Relaxed structures: R-3c Ga2O3(01-12) on P21/m ZrSe3(001)

3 cells of Ga2O3(01-12) on 4 of ZrSe3(001), with [01-1-1] along [100]; the film is strained by +1.8% and +0.6% in the plane and −1.1% along its normal. The learned potential PET-MAD placed the film on the substrate, for up to three pairs of terminations. DFT then relaxed up to 6 Å on each side of the interface, with the rest of the substrate held and the rest of the film rigid, and the same atoms of each slab alone.

The interface (60 Ga, 90 O, 72 Se and 24 Zr atoms), relaxed in r2SCAN+rVV10:
246
Lattice="0 5.4177 0 -15.044 0 0 0 0 57.6" pbc="T T F"
Se -14.111 2.155 6.693
Se -10.35 2.155 6.693
Se -6.589 2.155 6.693
Se -2.828 2.155 6.693
Se -14.102 5.232 6.669
Se -10.341 5.232 6.669
Se -6.58 5.232 6.669
Se -2.819 5.232 6.669
Zr -12.226 0.978 8.314
Zr -8.465 0.978 8.314
Zr -4.704 0.978 8.314
Zr -0.943 0.978 8.314
Se -12.223 3.69 9.301
Se -8.462 3.69 9.301
Se -4.701 3.69 9.301
Se -0.94 3.69 9.301
Se -14.105 0.977 10.296
Se -10.344 0.977 10.296
Se -6.583 0.977 10.296
Se -2.822 0.977 10.296
Zr -14.104 3.688 11.282
Zr -10.343 3.688 11.282
Zr -6.582 3.688 11.282
Zr -2.821 3.688 11.282
Se -12.223 2.49 12.887
Se -8.462 2.49 12.887
Se -4.701 2.49 12.887
Se -0.94 2.49 12.887
Se -12.223 4.844 12.944
Se -8.462 4.844 12.944
Se -4.701 4.844 12.944
Se -0.94 4.844 12.944
Se -14.104 1.056 16.123
Se -10.343 1.056 16.123
Se -6.582 1.056 16.123
Se -2.821 1.056 16.123
Se -14.104 3.41 16.181
Se -10.343 3.41 16.181
Se -6.582 3.41 16.181
Se -2.821 3.41 16.181
Zr -12.223 2.211 17.785
Zr -8.462 2.211 17.785
Zr -4.701 2.211 17.785
Zr -0.94 2.211 17.785
Se -12.223 4.924 18.758
Se -8.462 4.924 18.758
Se -4.701 4.924 18.758
Se -0.94 4.924 18.758
Se -14.104 2.209 19.774
Se -10.343 2.209 19.774
Se -6.582 2.209 19.774
Se -2.821 2.209 19.774
Zr -14.104 4.922 20.746
Zr -10.343 4.922 20.746
Zr -6.582 4.922 20.746
Zr -2.821 4.922 20.746
Se -12.223 0.66 22.408
Se -8.462 0.66 22.408
Se -4.701 0.66 22.408
Se -0.94 0.66 22.408
Se -12.223 3.724 22.351
Se -8.462 3.724 22.351
Se -4.701 3.724 22.351
Se -0.94 3.724 22.351
Se -14.104 2.29 25.587
Se -10.343 2.29 25.587
Se -6.582 2.29 25.587
Se -2.821 2.29 25.587
Se -14.104 4.644 25.645
Se -10.343 4.644 25.645
Se -6.582 4.644 25.645
Se -2.821 4.644 25.645
Zr -12.223 3.445 27.249
Zr -8.462 3.445 27.249
Zr -4.701 3.445 27.249
Zr -0.94 3.445 27.249
Se -12.197 0.723 28.222
Se -0.932 0.738 28.164
Se -4.737 0.757 28.212
Se -8.463 0.744 28.267
Se -14.103 3.436 29.218
Se -2.822 3.461 29.209
Se -10.342 3.43 29.255
Se -6.583 3.46 29.256
Zr -2.802 0.769 30.141
Zr -14.124 0.715 30.163
Zr -10.357 0.707 30.248
Zr -6.569 0.778 30.247
Se -0.91 1.949 31.707
Se -4.667 4.958 31.706
Se -12.274 1.923 31.752
Se -0.998 5.012 31.777
Se -4.603 1.881 31.945
Se -8.392 4.944 31.853
Se -12.273 4.99 31.931
Se -8.545 1.868 31.998
O -11.245 1.116 34.518
O -6.291 1.095 34.508
O -1.242 1.105 34.544
O -10.309 3.817 34.484
O -5.338 3.812 34.505
O -0.28 3.808 34.522
Ga -4.688 2.008 34.847
Ga -11.902 4.729 34.846
Ga -14.692 2.021 34.937
Ga -9.652 2.027 34.865
Ga -6.923 4.726 34.905
Ga -1.873 4.721 34.924
O -13.564 0.495 35.414
O -8.564 0.479 35.449
O -3.55 0.484 35.416
O -13.027 3.198 35.429
O -8.024 3.192 35.439
O -3.013 3.203 35.409
Ga -12.053 1.705 36.236
Ga -7.061 1.701 36.246
Ga -2.068 1.715 36.243
Ga -14.509 4.424 36.243
Ga -9.532 4.407 36.243
Ga -4.511 4.405 36.23
O -10.309 2.442 36.681
O -5.301 2.423 36.673
O -0.304 2.426 36.706
O -11.281 5.136 36.675
O -6.256 5.135 36.694
O -1.23 5.127 36.701
O -12.817 1.542 38.002
O -7.802 1.542 38.012
O -2.795 1.538 38.006
O -3.758 4.245 38.001
O -13.784 4.25 38.01
O -8.775 4.251 38.011
Ga -14.556 2.291 38.402
Ga -9.541 2.297 38.395
Ga -4.533 2.295 38.391
Ga -12.046 5.004 38.392
Ga -7.036 5.001 38.399
Ga -2.02 4.997 38.401
O -10.529 0.81 39.14
O -5.513 0.809 39.144
O -0.5 0.808 39.148
O -11.064 3.518 39.143
O -6.046 3.515 39.142
O -1.033 3.516 39.15
Ga -12.049 2.023 39.859
Ga -7.034 2.023 39.859
Ga -2.02 2.023 39.859
Ga -14.557 4.734 39.857
Ga -9.543 4.734 39.857
Ga -4.528 4.734 39.857
O -12.813 0.086 40.2
O -7.798 0.086 40.2
O -2.783 0.086 40.2
O -13.793 2.795 40.2
O -8.778 2.795 40.2
O -3.763 2.795 40.2
O -11.286 1.866 41.617
O -6.272 1.866 41.617
O -1.257 1.866 41.617
O -10.304 4.575 41.616
O -5.29 4.575 41.616
O -0.275 4.575 41.616
Ga -14.556 2.638 41.958
Ga -9.542 2.638 41.958
Ga -4.527 2.638 41.958
Ga -12.05 5.345 41.959
Ga -7.035 5.345 41.959
Ga -2.02 5.345 41.959
O -13.573 1.141 42.705
O -8.558 1.141 42.705
O -3.543 1.141 42.705
O -13.035 3.85 42.705
O -8.02 3.85 42.705
O -3.005 3.85 42.705
Ga -12.05 2.355 43.45
Ga -7.035 2.355 43.45
Ga -2.021 2.355 43.45
Ga -14.556 5.062 43.452
Ga -9.542 5.062 43.452
Ga -4.527 5.062 43.452
O -11.285 0.416 43.793
O -6.271 0.416 43.793
O -1.256 0.416 43.793
O -10.305 3.124 43.793
O -5.29 3.124 43.793
O -0.276 3.124 43.793
O -12.812 2.196 45.209
O -7.797 2.196 45.209
O -2.782 2.196 45.209
O -13.794 4.905 45.21
O -8.779 4.905 45.21
O -3.764 4.905 45.21
Ga -12.049 0.259 45.551
Ga -7.034 0.259 45.551
Ga -2.02 0.259 45.551
Ga -14.557 2.966 45.552
Ga -9.542 2.966 45.552
Ga -4.528 2.966 45.552
O -10.527 1.471 46.298
O -5.513 1.471 46.298
O -0.498 1.471 46.298
O -11.065 4.179 46.298
O -6.051 4.179 46.298
O -1.036 4.179 46.298
Ga -12.045 2.689 47.033
Ga -7.03 2.689 47.033
Ga -2.016 2.689 47.033
Ga -14.561 5.398 47.031
Ga -9.546 5.398 47.031
Ga -4.532 5.398 47.031
O -12.824 0.743 47.413
O -7.809 0.743 47.413
O -2.795 0.743 47.413
O -13.781 3.452 47.412
O -8.767 3.452 47.412
O -3.752 3.452 47.412
O -11.254 2.545 48.744
O -6.24 2.545 48.744
O -1.225 2.545 48.744
O -10.332 5.254 48.745
O -5.318 5.254 48.745
O -0.303 5.254 48.745
Ga -12.095 0.581 49.191
Ga -7.081 0.581 49.191
Ga -2.066 0.581 49.191
Ga -14.508 3.291 49.189
Ga -9.494 3.291 49.189
Ga -4.479 3.291 49.189
O -13.587 1.771 49.994
O -8.572 1.771 49.994
O -3.558 1.771 49.994
O -13.018 4.479 49.991
O -8.004 4.479 49.991
O -2.989 4.479 49.991
Ga -14.731 0.281 50.53
Ga -9.717 0.281 50.53
Ga -4.702 0.281 50.53
Ga -11.872 2.99 50.529
Ga -6.857 2.99 50.529
Ga -1.842 2.99 50.529
O -11.297 1.193 50.949
O -6.282 1.193 50.949
O -1.268 1.193 50.949
O -10.291 3.902 50.947
O -5.276 3.902 50.947
O -0.262 3.902 50.947

The strained slab of R-3c Ga2O3(01-12) alone (60 Ga and 90 O atoms), relaxed in r2SCAN+rVV10:
150
Lattice="0 5.4177 0 -15.044 0 0 0 0 30.24" pbc="T T F"
O -11.287 1.101 6.898
O -6.273 1.1 6.898
O -1.258 1.1 6.898
O -10.306 3.809 6.898
O -5.292 3.809 6.898
O -0.277 3.809 6.898
Ga -14.724 2.016 7.306
Ga -9.71 2.016 7.306
Ga -4.695 2.015 7.306
Ga -11.883 4.725 7.306
Ga -6.869 4.725 7.306
Ga -1.854 4.725 7.306
O -13.581 0.51 7.838
O -8.566 0.51 7.837
O -3.552 0.51 7.838
O -13.026 3.219 7.837
O -8.012 3.219 7.838
O -2.997 3.219 7.838
Ga -12.093 1.708 8.64
Ga -7.078 1.708 8.64
Ga -2.064 1.708 8.64
Ga -14.515 4.417 8.639
Ga -9.5 4.418 8.64
Ga -4.485 4.418 8.639
O -10.333 2.436 9.095
O -5.319 2.436 9.095
O -0.304 2.436 9.095
O -11.26 5.144 9.095
O -6.245 5.144 9.095
O -1.23 5.145 9.095
O -12.823 1.544 10.413
O -7.809 1.545 10.414
O -2.794 1.544 10.414
O -13.785 4.254 10.413
O -8.77 4.253 10.413
O -3.756 4.254 10.413
Ga -14.561 2.3 10.803
Ga -9.547 2.3 10.803
Ga -4.532 2.3 10.803
Ga -12.047 5.008 10.803
Ga -7.032 5.008 10.803
Ga -2.017 5.008 10.803
O -10.531 0.814 11.552
O -5.516 0.814 11.552
O -0.501 0.814 11.552
O -11.063 3.522 11.552
O -6.048 3.522 11.552
O -1.034 3.522 11.552
Ga -12.05 2.029 12.267
Ga -7.035 2.029 12.267
Ga -2.021 2.029 12.267
Ga -14.558 4.74 12.264
Ga -9.544 4.74 12.264
Ga -4.529 4.74 12.264
O -12.814 0.092 12.608
O -7.799 0.092 12.608
O -2.784 0.092 12.608
O -13.794 2.801 12.608
O -8.779 2.801 12.608
O -3.764 2.801 12.608
O -11.288 1.872 14.025
O -6.273 1.872 14.025
O -1.258 1.872 14.025
O -10.306 4.581 14.024
O -5.291 4.581 14.024
O -0.276 4.581 14.024
Ga -14.558 2.644 14.366
Ga -9.543 2.644 14.366
Ga -4.528 2.644 14.366
Ga -12.051 5.351 14.367
Ga -7.036 5.351 14.367
Ga -2.022 5.351 14.367
O -13.574 1.147 15.113
O -8.559 1.147 15.113
O -3.545 1.147 15.113
O -13.036 3.856 15.113
O -8.021 3.856 15.113
O -3.007 3.856 15.113
Ga -12.051 2.361 15.857
Ga -7.036 2.361 15.857
Ga -2.022 2.361 15.857
Ga -14.558 5.068 15.86
Ga -9.543 5.068 15.86
Ga -4.528 5.068 15.86
O -11.286 0.422 16.201
O -6.272 0.422 16.201
O -1.257 0.422 16.201
O -10.306 3.13 16.201
O -5.292 3.13 16.201
O -0.277 3.13 16.201
O -12.813 2.202 17.616
O -7.798 2.202 17.616
O -2.784 2.202 17.616
O -13.795 4.911 17.618
O -8.78 4.911 17.618
O -3.765 4.911 17.618
Ga -12.05 0.265 17.959
Ga -7.036 0.265 17.959
Ga -2.021 0.265 17.959
Ga -14.558 2.971 17.96
Ga -9.543 2.971 17.96
Ga -4.529 2.971 17.96
O -10.529 1.477 18.706
O -5.514 1.477 18.706
O -0.499 1.477 18.706
O -11.066 4.185 18.706
O -6.052 4.185 18.706
O -1.037 4.185 18.706
Ga -12.046 2.695 19.441
Ga -7.032 2.695 19.441
Ga -2.017 2.695 19.441
Ga -14.562 5.404 19.439
Ga -9.548 5.404 19.439
Ga -4.533 5.404 19.439
O -12.825 0.749 19.821
O -7.811 0.749 19.821
O -2.796 0.749 19.821
O -13.782 3.457 19.82
O -8.768 3.457 19.82
O -3.753 3.457 19.82
O -11.255 2.551 21.152
O -6.241 2.551 21.152
O -1.226 2.551 21.152
O -10.334 5.259 21.153
O -5.319 5.259 21.153
O -0.304 5.259 21.153
Ga -12.097 0.587 21.599
Ga -7.082 0.587 21.599
Ga -2.067 0.587 21.599
Ga -14.51 3.296 21.597
Ga -9.495 3.296 21.597
Ga -4.48 3.296 21.597
O -13.588 1.777 22.402
O -8.573 1.777 22.402
O -3.559 1.777 22.402
O -13.02 4.485 22.399
O -8.005 4.485 22.399
O -2.99 4.485 22.399
Ga -14.733 0.287 22.938
Ga -9.718 0.287 22.938
Ga -4.703 0.287 22.938
Ga -11.873 2.996 22.936
Ga -6.858 2.996 22.936
Ga -1.844 2.996 22.936
O -11.298 1.199 23.357
O -6.284 1.199 23.357
O -1.269 1.199 23.357
O -10.292 3.908 23.355
O -5.277 3.908 23.355
O -0.263 3.908 23.355
